Relaxed structures from a DFT study of the reaction SiH3* → SiH2* + H* (decomposition of an adsorbed fragment; the group's H moves to a surface Si atom that is three or more bonds from its site, and its Si atom bonds to a surface Ge atom that is bonded to its site) at the two atoms of one dimer (Si-SiH3 and Ge-H) on otherwise clean Si(001)-2×1

They can include metastable forms and reference structures, such as a clean host or a free molecule. Learned potentials proposed many of the starting structures, and made any amorphous part.

A slab (GeH36Si112), relaxed in r2SCAN+rVV10 with the first 64 atoms held:
149
Lattice="15.3748 0 0 0 15.3748 0 0 0 25" pbc="T T F"
H 1.922 0.789 6
H 5.766 0.789 6
H 9.609 0.789 6
H 13.453 0.789 6
H 1.922 3.055 6
H 5.766 3.055 6
H 9.609 3.055 6
H 13.453 3.055 6
H 1.922 4.633 6
H 5.766 4.633 6
H 9.609 4.633 6
H 13.453 4.633 6
H 1.922 6.899 6
H 5.766 6.899 6
H 9.609 6.899 6
H 13.453 6.899 6
H 1.922 8.476 6
H 5.766 8.476 6
H 9.609 8.476 6
H 13.453 8.476 6
H 1.922 10.742 6
H 5.766 10.742 6
H 9.609 10.742 6
H 13.453 10.742 6
H 1.922 12.32 6
H 5.766 12.32 6
H 9.609 12.32 6
H 13.453 12.32 6
H 1.922 14.586 6
H 5.766 14.586 6
H 9.609 14.586 6
H 13.453 14.586 6
Si 1.922 1.922 6.968
Si 5.766 1.922 6.968
Si 9.609 1.922 6.968
Si 13.453 1.922 6.968
Si 1.922 5.766 6.968
Si 5.766 5.766 6.968
Si 9.609 5.766 6.968
Si 13.453 5.766 6.968
Si 1.922 9.609 6.968
Si 5.766 9.609 6.968
Si 9.609 9.609 6.968
Si 13.453 9.609 6.968
Si 1.922 13.453 6.968
Si 5.766 13.453 6.968
Si 9.609 13.453 6.968
Si 13.453 13.453 6.968
Si 0 1.922 8.327
Si 3.844 1.922 8.327
Si 7.687 1.922 8.327
Si 11.531 1.922 8.327
Si 0 5.766 8.327
Si 3.844 5.766 8.327
Si 7.687 5.766 8.327
Si 11.531 5.766 8.327
Si 0 9.609 8.327
Si 3.844 9.609 8.327
Si 7.687 9.609 8.327
Si 11.531 9.609 8.327
Si 0 13.453 8.327
Si 3.844 13.453 8.327
Si 7.687 13.453 8.327
Si 11.531 13.453 8.327
Si 3.899 0.003 9.684
Si 7.656 0.002 9.692
Si 11.542 0.007 9.715
Si 15.342 0.001 9.691
Si 3.872 3.835 9.679
Si 7.651 3.839 9.685
Si 11.583 3.832 9.66
Si 15.335 3.841 9.672
Si 3.89 7.694 9.663
Si 7.663 7.692 9.674
Si 11.593 7.702 9.675
Si 15.355 7.69 9.685
Si 3.875 11.529 9.697
Si 7.641 11.529 9.698
Si 11.538 11.522 9.696
Si 15.316 11.53 9.677
Si 1.941 0 10.94
Si 1.908 3.844 10.938
Si 9.636 3.809 10.913
Si 1.95 7.689 10.939
Si 9.635 7.728 10.921
Si 1.894 11.532 10.938
Si 9.581 0.02 11.017
Si 9.585 11.503 10.992
Si 5.779 0.007 11.15
Si 13.452 0.004 11.147
Si 5.749 3.819 11.129
Si 13.456 3.839 11.115
Si 5.766 7.705 11.1
Si 13.476 7.694 11.138
Si 13.43 11.527 11.13
Si 5.758 11.529 11.168
Si 9.718 5.765 12.121
Si 1.919 1.923 12.266
Si 1.947 5.766 12.264
Si 1.912 9.611 12.266
Si 9.561 9.581 12.342
Si 9.558 13.436 12.299
Si 1.915 13.453 12.267
Si 9.546 1.968 12.354
Si 13.462 1.935 12.545
Si 5.746 5.773 12.457
Si 13.499 5.755 12.515
Si 13.456 13.447 12.54
Si 5.776 1.922 12.584
Si 5.761 9.585 12.564
Si 13.446 9.615 12.552
Si 5.765 13.465 12.564
Si 7.863 5.766 13.464
Si 11.458 5.747 13.699
Si 3.732 1.81 13.799
Si 0.11 2.041 13.804
Si 11.437 1.981 13.81
Si 0.13 5.656 13.79
Si 3.768 5.874 13.796
Si 3.727 9.498 13.797
Si 11.409 9.612 13.795
Si 0.099 9.719 13.805
Si 0.101 13.342 13.803
Si 11.424 13.41 13.782
Si 7.782 13.498 13.832
Si 3.73 13.564 13.802
Si 7.767 1.944 13.926
Si 7.751 9.526 13.892
Si 0.978 0.002 14.534
Si 2.87 3.848 14.529
Si 0.995 7.69 14.529
Si 2.852 11.531 14.536
Si 10.474 0.011 14.567
Si 10.732 3.907 14.924
Si 8.346 4.037 14.982
Si 8.365 7.473 14.993
Ge 10.807 7.631 15.008
Si 8.333 11.524 15.027
Si 10.733 11.519 14.968
Si 8.269 0.004 15.217
Si 3.199 0.001 15.26
Si 0.647 3.853 15.263
Si 3.219 7.685 15.256
Si 0.627 11.531 15.263
H 6.104 5.755 16.402
H 11.371 7.582 16.435
H 7.85 11.549 16.438
Si 7.595 5.757 16.491
H 7.975 5.76 17.933

A slab (GeH36Si112), relaxed in r2SCAN+rVV10 with the first 64 atoms held:
149
Lattice="15.3748 0 0 0 15.3748 0 0 0 25" pbc="T T F"
H 1.922 0.789 6
H 5.766 0.789 6
H 9.609 0.789 6
H 13.453 0.789 6
H 1.922 3.055 6
H 5.766 3.055 6
H 9.609 3.055 6
H 13.453 3.055 6
H 1.922 4.633 6
H 5.766 4.633 6
H 9.609 4.633 6
H 13.453 4.633 6
H 1.922 6.899 6
H 5.766 6.899 6
H 9.609 6.899 6
H 13.453 6.899 6
H 1.922 8.476 6
H 5.766 8.476 6
H 9.609 8.476 6
H 13.453 8.476 6
H 1.922 10.742 6
H 5.766 10.742 6
H 9.609 10.742 6
H 13.453 10.742 6
H 1.922 12.32 6
H 5.766 12.32 6
H 9.609 12.32 6
H 13.453 12.32 6
H 1.922 14.586 6
H 5.766 14.586 6
H 9.609 14.586 6
H 13.453 14.586 6
Si 1.922 1.922 6.968
Si 5.766 1.922 6.968
Si 9.609 1.922 6.968
Si 13.453 1.922 6.968
Si 1.922 5.766 6.968
Si 5.766 5.766 6.968
Si 9.609 5.766 6.968
Si 13.453 5.766 6.968
Si 1.922 9.609 6.968
Si 5.766 9.609 6.968
Si 9.609 9.609 6.968
Si 13.453 9.609 6.968
Si 1.922 13.453 6.968
Si 5.766 13.453 6.968
Si 9.609 13.453 6.968
Si 13.453 13.453 6.968
Si 0 1.922 8.327
Si 3.844 1.922 8.327
Si 7.687 1.922 8.327
Si 11.531 1.922 8.327
Si 0 5.766 8.327
Si 3.844 5.766 8.327
Si 7.687 5.766 8.327
Si 11.531 5.766 8.327
Si 0 9.609 8.327
Si 3.844 9.609 8.327
Si 7.687 9.609 8.327
Si 11.531 9.609 8.327
Si 0 13.453 8.327
Si 3.844 13.453 8.327
Si 7.687 13.453 8.327
Si 11.531 13.453 8.327
Si 7.653 0 9.695
Si 3.871 3.845 9.691
Si 7.636 3.846 9.691
Si 15.32 3.844 9.673
Si 11.545 3.85 9.691
Si 3.886 7.682 9.661
Si 7.663 7.681 9.673
Si 11.6 7.67 9.674
Si 15.352 7.686 9.687
Si 3.872 11.538 9.683
Si 7.658 11.54 9.692
Si 11.589 11.544 9.663
Si 15.334 11.533 9.674
Si 3.894 15.369 9.682
Si 11.538 15.373 9.724
Si 15.335 15.37 9.69
Si 1.896 3.842 10.938
Si 1.948 7.69 10.938
Si 9.636 7.669 10.912
Si 1.906 11.529 10.942
Si 9.646 11.582 10.919
Si 1.936 15.369 10.937
Si 9.582 3.875 10.975
Si 9.568 15.353 11.032
Si 13.438 3.845 11.126
Si 5.764 7.685 11.093
Si 13.476 7.692 11.145
Si 13.461 11.53 11.123
Si 5.752 11.552 11.13
Si 5.774 15.347 11.147
Si 5.754 3.844 11.158
Si 13.451 15.351 11.155
Si 9.746 9.621 12.123
Si 1.914 1.918 12.259
Si 9.593 1.964 12.31
Si 1.914 5.765 12.26
Si 9.591 5.793 12.321
Si 1.946 9.608 12.272
Si 1.92 13.451 12.27
Si 9.573 13.423 12.385
Si 5.731 1.901 12.541
Si 13.476 1.918 12.524
Si 5.737 5.793 12.538
Si 13.459 5.761 12.541
Si 5.763 9.605 12.469
Si 13.467 9.621 12.537
Si 5.788 13.438 12.597
Si 13.441 13.424 12.567
Si 7.891 9.624 13.459
Si 11.431 9.719 13.74
Si 3.717 1.802 13.803
Si 7.724 1.793 13.837
Si 11.459 1.917 13.774
Si 0.109 2.021 13.799
Si 0.106 5.658 13.8
Si 11.428 5.768 13.786
Si 3.722 5.884 13.799
Si 7.726 5.911 13.849
Si 3.776 9.502 13.797
Si 0.117 9.718 13.79
Si 0.104 13.324 13.806
Si 3.737 13.559 13.799
Si 11.441 13.261 13.873
Si 7.784 13.363 13.933
Si 2.855 3.845 14.53
Si 0.994 7.691 14.529
Si 2.873 11.523 14.533
Si 0.978 15.357 14.535
Si 8.463 3.835 14.626
Si 10.566 15.282 14.555
Si 10.828 3.829 14.984
Ge 10.842 7.762 14.987
Si 8.401 7.92 14.993
Si 8.492 11.308 14.995
Si 8.336 15.316 15.19
Si 0.632 3.84 15.253
Si 3.219 7.696 15.26
Si 10.909 11.43 15.288
Si 0.649 11.515 15.263
Si 3.2 15.365 15.265
H 6.096 9.621 16.307
H 11.183 3.839 16.431
H 11.381 7.768 16.426
Si 7.581 9.634 16.473
H 7.882 9.582 17.933

A slab (GeH36Si112), relaxed in r2SCAN+rVV10 with the first 64 atoms held:
149
Lattice="15.3748 0 0 0 15.3748 0 0 0 25" pbc="T T F"
H 1.922 0.789 6
H 5.766 0.789 6
H 9.609 0.789 6
H 13.453 0.789 6
H 1.922 3.055 6
H 5.766 3.055 6
H 9.609 3.055 6
H 13.453 3.055 6
H 1.922 4.633 6
H 5.766 4.633 6
H 9.609 4.633 6
H 13.453 4.633 6
H 1.922 6.899 6
H 5.766 6.899 6
H 9.609 6.899 6
H 13.453 6.899 6
H 1.922 8.476 6
H 5.766 8.476 6
H 9.609 8.476 6
H 13.453 8.476 6
H 1.922 10.742 6
H 5.766 10.742 6
H 9.609 10.742 6
H 13.453 10.742 6
H 1.922 12.32 6
H 5.766 12.32 6
H 9.609 12.32 6
H 13.453 12.32 6
H 1.922 14.586 6
H 5.766 14.586 6
H 9.609 14.586 6
H 13.453 14.586 6
Si 1.922 1.922 6.968
Si 5.766 1.922 6.968
Si 9.609 1.922 6.968
Si 13.453 1.922 6.968
Si 1.922 5.766 6.968
Si 5.766 5.766 6.968
Si 9.609 5.766 6.968
Si 13.453 5.766 6.968
Si 1.922 9.609 6.968
Si 5.766 9.609 6.968
Si 9.609 9.609 6.968
Si 13.453 9.609 6.968
Si 1.922 13.453 6.968
Si 5.766 13.453 6.968
Si 9.609 13.453 6.968
Si 13.453 13.453 6.968
Si 0 1.922 8.327
Si 3.844 1.922 8.327
Si 7.687 1.922 8.327
Si 11.531 1.922 8.327
Si 0 5.766 8.327
Si 3.844 5.766 8.327
Si 7.687 5.766 8.327
Si 11.531 5.766 8.327
Si 0 9.609 8.327
Si 3.844 9.609 8.327
Si 7.687 9.609 8.327
Si 11.531 9.609 8.327
Si 0 13.453 8.327
Si 3.844 13.453 8.327
Si 7.687 13.453 8.327
Si 11.531 13.453 8.327
Si 3.902 0.001 9.69
Si 7.67 0.004 9.697
Si 11.562 0.008 9.708
Si 15.347 0 9.692
Si 3.859 3.839 9.679
Si 7.647 3.839 9.677
Si 11.575 3.828 9.663
Si 15.337 3.84 9.685
Si 3.886 7.696 9.669
Si 7.664 7.692 9.668
Si 11.599 7.7 9.663
Si 15.351 7.69 9.675
Si 3.867 11.526 9.698
Si 7.637 11.53 9.691
Si 11.525 11.525 9.698
Si 15.32 11.53 9.689
Si 9.623 3.811 10.914
Si 1.935 7.687 10.937
Si 9.642 7.727 10.899
Si 1.944 15.372 10.949
Si 9.61 0.026 11.01
Si 1.909 3.841 10.972
Si 1.898 11.534 10.968
Si 9.567 11.504 10.998
Si 5.745 3.816 11.105
Si 13.445 3.82 11.121
Si 5.772 7.711 11.101
Si 13.476 7.691 11.126
Si 13.417 11.541 11.129
Si 5.793 0 11.154
Si 13.463 0.001 11.152
Si 5.756 11.531 11.152
Si 9.725 5.773 12.108
Si 1.923 1.913 12.284
Si 1.934 5.787 12.279
Si 1.903 9.59 12.273
Si 9.548 9.565 12.33
Si 9.583 13.449 12.297
Si 1.918 13.458 12.287
Si 9.59 1.971 12.357
Si 5.772 5.763 12.43
Si 13.48 5.751 12.492
Si 13.434 9.617 12.522
Si 5.761 1.928 12.566
Si 13.436 1.921 12.564
Si 5.807 9.604 12.558
Si 5.763 13.452 12.566
Si 13.437 13.45 12.553
Si 7.876 5.778 13.456
Si 11.459 5.73 13.687
Si 3.798 5.785 13.749
Si 3.759 9.593 13.748
Si 3.739 1.795 13.811
Si 11.417 1.89 13.843
Si 0.099 2.012 13.795
Si 0.096 5.647 13.772
Si 11.417 9.567 13.783
Si 0.071 9.717 13.781
Si 7.779 13.342 13.836
Si 0.09 13.361 13.801
Si 11.411 13.542 13.814
Si 3.737 13.577 13.818
Si 7.747 2.045 13.896
Si 7.784 9.585 13.918
Si 2.859 3.809 14.53
Si 2.823 11.573 14.527
Si 0.986 15.373 14.536
Si 8.656 0 14.589
Si 0.754 7.682 14.627
Si 10.487 11.544 14.562
Si 10.813 3.877 14.916
Si 8.437 4.073 14.982
Si 8.342 7.491 14.984
Ge 10.785 7.603 15.01
Si 3.103 7.686 14.961
Si 10.881 0.013 15.19
Si 0.639 3.838 15.223
Si 0.607 11.532 15.231
Si 3.207 0.001 15.285
Si 8.279 11.5 15.266
H 6.115 5.71 16.361
H 11.36 7.583 16.434
H 3.524 7.687 16.39
Si 7.604 5.757 16.482
H 7.948 5.761 17.933

A slab (GeH36Si112), relaxed in r2SCAN+rVV10 with the first 64 atoms held:
149
Lattice="15.3748 0 0 0 15.3748 0 0 0 25" pbc="T T F"
H 1.922 0.789 6
H 5.766 0.789 6
H 9.609 0.789 6
H 13.453 0.789 6
H 1.922 3.055 6
H 5.766 3.055 6
H 9.609 3.055 6
H 13.453 3.055 6
H 1.922 4.633 6
H 5.766 4.633 6
H 9.609 4.633 6
H 13.453 4.633 6
H 1.922 6.899 6
H 5.766 6.899 6
H 9.609 6.899 6
H 13.453 6.899 6
H 1.922 8.476 6
H 5.766 8.476 6
H 9.609 8.476 6
H 13.453 8.476 6
H 1.922 10.742 6
H 5.766 10.742 6
H 9.609 10.742 6
H 13.453 10.742 6
H 1.922 12.32 6
H 5.766 12.32 6
H 9.609 12.32 6
H 13.453 12.32 6
H 1.922 14.586 6
H 5.766 14.586 6
H 9.609 14.586 6
H 13.453 14.586 6
Si 1.922 1.922 6.968
Si 5.766 1.922 6.968
Si 9.609 1.922 6.968
Si 13.453 1.922 6.968
Si 1.922 5.766 6.968
Si 5.766 5.766 6.968
Si 9.609 5.766 6.968
Si 13.453 5.766 6.968
Si 1.922 9.609 6.968
Si 5.766 9.609 6.968
Si 9.609 9.609 6.968
Si 13.453 9.609 6.968
Si 1.922 13.453 6.968
Si 5.766 13.453 6.968
Si 9.609 13.453 6.968
Si 13.453 13.453 6.968
Si 0 1.922 8.327
Si 3.844 1.922 8.327
Si 7.687 1.922 8.327
Si 11.531 1.922 8.327
Si 0 5.766 8.327
Si 3.844 5.766 8.327
Si 7.687 5.766 8.327
Si 11.531 5.766 8.327
Si 0 9.609 8.327
Si 3.844 9.609 8.327
Si 7.687 9.609 8.327
Si 11.531 9.609 8.327
Si 0 13.453 8.327
Si 3.844 13.453 8.327
Si 7.687 13.453 8.327
Si 11.531 13.453 8.327
Si 3.906 0.001 9.687
Si 7.668 0.003 9.696
Si 11.564 0.008 9.705
Si 15.347 0.001 9.691
Si 3.859 3.835 9.676
Si 7.644 3.839 9.676
Si 11.577 3.829 9.666
Si 15.334 3.84 9.683
Si 3.886 7.696 9.67
Si 7.663 7.692 9.673
Si 11.602 7.699 9.665
Si 15.351 7.689 9.677
Si 3.867 11.53 9.695
Si 7.634 11.529 9.692
Si 11.529 11.524 9.702
Si 15.319 11.531 9.688
Si 1.948 -0.002 10.941
Si 9.618 3.811 10.909
Si 1.937 7.688 10.936
Si 9.644 7.723 10.901
Si 9.609 0.024 11
Si 1.909 3.847 10.96
Si 1.899 11.528 10.959
Si 9.566 11.504 10.995
Si 5.742 3.82 11.107
Si 13.447 3.83 11.129
Si 5.768 7.713 11.107
Si 13.476 7.691 11.131
Si 13.422 11.534 11.138
Si 5.793 0.001 11.156
Si 13.462 0.004 11.152
Si 5.752 11.53 11.155
Si 9.718 5.769 12.114
Si 1.919 1.916 12.274
Si 9.592 1.965 12.344
Si 1.914 5.78 12.271
Si 1.882 9.596 12.269
Si 9.546 9.566 12.332
Si 9.587 13.45 12.294
Si 1.917 13.457 12.277
Si 5.756 5.765 12.441
Si 13.499 5.756 12.512
Si 13.455 9.613 12.541
Si 5.757 1.93 12.569
Si 13.432 1.924 12.566
Si 5.787 9.604 12.567
Si 5.759 13.453 12.569
Si 13.437 13.452 12.555
Si 7.867 5.777 13.46
Si 11.459 5.741 13.69
Si 3.729 1.799 13.815
Si 11.403 1.875 13.84
Si 0.095 2.018 13.801
Si 0.125 5.703 13.788
Si 3.769 5.806 13.757
Si 3.731 9.574 13.755
Si 11.421 9.568 13.782
Si 0.1 9.669 13.799
Si 7.781 13.348 13.835
Si 0.091 13.357 13.804
Si 3.729 13.573 13.822
Si 11.41 13.552 13.82
Si 7.75 2.043 13.895
Si 7.775 9.59 13.916
Si 0.983 0 14.545
Si 2.826 3.816 14.524
Si 2.802 11.565 14.534
Si 8.681 0.002 14.585
Si 10.49 11.547 14.561
Si 10.805 3.875 14.914
Si 0.673 7.684 14.91
Si 8.424 4.074 14.987
Si 8.337 7.496 14.984
Ge 10.777 7.611 15.013
Si 3.057 7.687 14.999
Si 10.899 0.012 15.226
Si 0.614 3.855 15.212
Si 0.589 11.52 15.221
Si 3.207 0.001 15.284
Si 8.284 11.505 15.259
H 6.111 5.718 16.373
H 11.355 7.594 16.434
H 3.623 7.689 16.377
Si 7.6 5.764 16.486
H 7.953 5.767 17.935

A slab (GeH36Si112), relaxed in r2SCAN+rVV10 with the first 64 atoms held:
149
Lattice="15.3748 0 0 0 15.3748 0 0 0 25" pbc="T T F"
H 1.922 0.789 6
H 5.766 0.789 6
H 9.609 0.789 6
H 13.453 0.789 6
H 1.922 3.055 6
H 5.766 3.055 6
H 9.609 3.055 6
H 13.453 3.055 6
H 1.922 4.633 6
H 5.766 4.633 6
H 9.609 4.633 6
H 13.453 4.633 6
H 1.922 6.899 6
H 5.766 6.899 6
H 9.609 6.899 6
H 13.453 6.899 6
H 1.922 8.476 6
H 5.766 8.476 6
H 9.609 8.476 6
H 13.453 8.476 6
H 1.922 10.742 6
H 5.766 10.742 6
H 9.609 10.742 6
H 13.453 10.742 6
H 1.922 12.32 6
H 5.766 12.32 6
H 9.609 12.32 6
H 13.453 12.32 6
H 1.922 14.586 6
H 5.766 14.586 6
H 9.609 14.586 6
H 13.453 14.586 6
Si 1.922 1.922 6.968
Si 5.766 1.922 6.968
Si 9.609 1.922 6.968
Si 13.453 1.922 6.968
Si 1.922 5.766 6.968
Si 5.766 5.766 6.968
Si 9.609 5.766 6.968
Si 13.453 5.766 6.968
Si 1.922 9.609 6.968
Si 5.766 9.609 6.968
Si 9.609 9.609 6.968
Si 13.453 9.609 6.968
Si 1.922 13.453 6.968
Si 5.766 13.453 6.968
Si 9.609 13.453 6.968
Si 13.453 13.453 6.968
Si 0 1.922 8.327
Si 3.844 1.922 8.327
Si 7.687 1.922 8.327
Si 11.531 1.922 8.327
Si 0 5.766 8.327
Si 3.844 5.766 8.327
Si 7.687 5.766 8.327
Si 11.531 5.766 8.327
Si 0 9.609 8.327
Si 3.844 9.609 8.327
Si 7.687 9.609 8.327
Si 11.531 9.609 8.327
Si 0 13.453 8.327
Si 3.844 13.453 8.327
Si 7.687 13.453 8.327
Si 11.531 13.453 8.327
Si 3.905 0.002 9.683
Si 7.683 0.01 9.707
Si 11.562 0.009 9.716
Si 3.861 3.837 9.673
Si 7.635 3.84 9.675
Si 11.576 3.829 9.662
Si 15.331 3.838 9.67
Si 3.891 7.695 9.666
Si 7.658 7.69 9.668
Si 11.594 7.701 9.673
Si 15.357 7.691 9.681
Si 3.868 11.528 9.698
Si 7.638 11.527 9.697
Si 11.536 11.524 9.701
Si 15.309 11.531 9.681
Si 15.345 15.373 9.691
Si 1.903 3.843 10.939
Si 9.613 3.822 10.9
Si 1.949 7.692 10.939
Si 9.629 7.756 10.909
Si 1.888 11.531 10.942
Si 1.947 15.368 10.938
Si 9.621 0.023 11.043
Si 9.575 11.509 10.993
Si 5.736 3.828 11.118
Si 13.451 3.825 11.114
Si 5.77 7.714 11.104
Si 13.481 7.709 11.132
Si 13.428 11.528 11.142
Si 5.793 15.37 11.146
Si 5.754 11.519 11.161
Si 13.465 15.352 11.161
Si 9.687 5.784 12.089
Si 1.92 1.918 12.258
Si 1.943 5.767 12.26
Si 1.913 9.609 12.272
Si 9.585 9.587 12.349
Si 9.637 13.435 12.318
Si 1.918 13.452 12.274
Si 9.572 2.006 12.377
Si 13.479 1.918 12.545
Si 5.73 5.776 12.456
Si 13.522 5.756 12.481
Si 5.742 1.924 12.558
Si 5.78 9.589 12.579
Si 13.425 9.614 12.562
Si 13.424 13.43 12.58
Si 5.766 13.452 12.557
Si 7.849 5.782 13.462
Si 11.476 5.795 13.635
Si 3.72 1.807 13.803
Si 0.122 2.024 13.804
Si 0.132 5.657 13.79
Si 3.758 5.878 13.799
Si 3.735 9.498 13.796
Si 0.09 9.72 13.802
Si 11.397 9.702 13.816
Si 0.095 13.334 13.807
Si 7.795 13.361 13.803
Si 3.736 13.558 13.804
Si 11.485 1.816 13.863
Si 7.713 2.025 13.909
Si 7.781 9.555 13.902
Si 11.403 13.331 13.851
Si 2.862 3.849 14.526
Si 0.99 7.696 14.528
Si 2.857 11.526 14.539
Si 0.987 15.358 14.538
Si 8.649 0 14.598
Si 10.668 3.846 14.556
Si 8.348 4.061 14.99
Si 8.388 7.488 14.973
Ge 10.827 7.66 14.985
Si 8.531 11.484 15.076
Si 10.88 15.296 15.084
Si 0.64 3.847 15.258
Si 3.216 7.688 15.259
Si 0.634 11.525 15.262
Si 10.94 11.495 15.282
Si 3.211 15.369 15.268
H 11.377 7.523 16.414
H 7.856 11.56 16.406
H 6.183 5.732 16.483
Si 7.674 5.802 16.516
H 8.117 5.775 17.939

A slab (GeH36Si112), relaxed in r2SCAN+rVV10 with the first 64 atoms held:
149
Lattice="15.3748 0 0 0 15.3748 0 0 0 25" pbc="T T F"
H 1.922 0.789 6
H 5.766 0.789 6
H 9.609 0.789 6
H 13.453 0.789 6
H 1.922 3.055 6
H 5.766 3.055 6
H 9.609 3.055 6
H 13.453 3.055 6
H 1.922 4.633 6
H 5.766 4.633 6
H 9.609 4.633 6
H 13.453 4.633 6
H 1.922 6.899 6
H 5.766 6.899 6
H 9.609 6.899 6
H 13.453 6.899 6
H 1.922 8.476 6
H 5.766 8.476 6
H 9.609 8.476 6
H 13.453 8.476 6
H 1.922 10.742 6
H 5.766 10.742 6
H 9.609 10.742 6
H 13.453 10.742 6
H 1.922 12.32 6
H 5.766 12.32 6
H 9.609 12.32 6
H 13.453 12.32 6
H 1.922 14.586 6
H 5.766 14.586 6
H 9.609 14.586 6
H 13.453 14.586 6
Si 1.922 1.922 6.968
Si 5.766 1.922 6.968
Si 9.609 1.922 6.968
Si 13.453 1.922 6.968
Si 1.922 5.766 6.968
Si 5.766 5.766 6.968
Si 9.609 5.766 6.968
Si 13.453 5.766 6.968
Si 1.922 9.609 6.968
Si 5.766 9.609 6.968
Si 9.609 9.609 6.968
Si 13.453 9.609 6.968
Si 1.922 13.453 6.968
Si 5.766 13.453 6.968
Si 9.609 13.453 6.968
Si 13.453 13.453 6.968
Si 0 1.922 8.327
Si 3.844 1.922 8.327
Si 7.687 1.922 8.327
Si 11.531 1.922 8.327
Si 0 5.766 8.327
Si 3.844 5.766 8.327
Si 7.687 5.766 8.327
Si 11.531 5.766 8.327
Si 0 9.609 8.327
Si 3.844 9.609 8.327
Si 7.687 9.609 8.327
Si 11.531 9.609 8.327
Si 0 13.453 8.327
Si 3.844 13.453 8.327
Si 7.687 13.453 8.327
Si 11.531 13.453 8.327
Si 3.909 0.001 9.686
Si 15.349 0.002 9.689
Si 3.865 3.847 9.697
Si 7.628 3.846 9.697
Si 11.52 3.846 9.709
Si 15.303 3.844 9.683
Si 3.895 7.679 9.668
Si 7.661 7.683 9.672
Si 11.6 7.675 9.667
Si 15.361 7.684 9.68
Si 3.858 11.538 9.671
Si 7.631 11.536 9.672
Si 11.578 11.545 9.659
Si 15.329 11.538 9.67
Si 7.684 15.364 9.711
Si 11.568 15.365 9.711
Si 1.948 0.009 10.938
Si 1.883 3.845 10.94
Si 9.639 7.605 10.902
Si 1.952 7.684 10.939
Si 1.9 11.534 10.937
Si 9.613 11.547 10.89
Si 9.556 3.844 11.006
Si 9.631 15.348 11.036
Si 13.417 3.847 11.144
Si 5.771 7.658 11.111
Si 13.483 7.671 11.125
Si 5.732 11.551 11.113
Si 13.449 11.555 11.116
Si 5.795 0.015 11.154
Si 13.469 0.023 11.154
Si 5.745 3.857 11.164
Si 9.678 9.582 12.077
Si 1.912 1.926 12.273
Si 9.591 1.912 12.342
Si 1.912 5.766 12.271
Si 9.55 5.779 12.347
Si 1.94 9.611 12.26
Si 1.917 13.458 12.257
Si 5.726 9.605 12.449
Si 9.573 13.357 12.367
Si 13.519 9.621 12.479
Si 13.472 13.464 12.546
Si 5.772 1.934 12.573
Si 13.42 1.94 12.578
Si 5.789 5.782 12.587
Si 13.428 5.768 12.558
Si 5.739 13.456 12.551
Si 7.841 9.603 13.455
Si 11.465 9.606 13.622
Si 3.731 1.826 13.803
Si 0.089 2.04 13.807
Si 11.387 1.958 13.836
Si 0.089 5.658 13.803
Si 11.388 5.751 13.798
Si 3.736 5.877 13.796
Si 3.757 9.503 13.797
Si 0.128 9.72 13.789
Si 0.118 13.353 13.802
Si 3.719 13.573 13.801
Si 7.766 2.101 13.881
Si 7.782 5.752 13.922
Si 7.716 13.382 13.885
Si 11.48 13.611 13.869
Si 0.986 0.017 14.538
Si 2.849 3.854 14.543
Si 0.991 7.682 14.527
Si 2.86 11.531 14.525
Si 10.662 11.572 14.524
Si 8.623 0.06 14.592
Ge 10.782 7.759 14.983
Si 8.345 7.877 14.959
Si 8.346 11.34 14.971
Si 10.71 3.874 15.057
Si 10.866 0.075 15.18
Si 3.209 0.013 15.264
Si 0.623 3.851 15.263
Si 3.217 7.69 15.253
Si 0.636 11.53 15.256
Si 8.286 3.905 15.353
H 11.394 3.884 16.386
H 11.363 7.873 16.401
Si 7.676 9.592 16.498
H 6.186 9.681 16.47
H 8.121 9.627 17.92
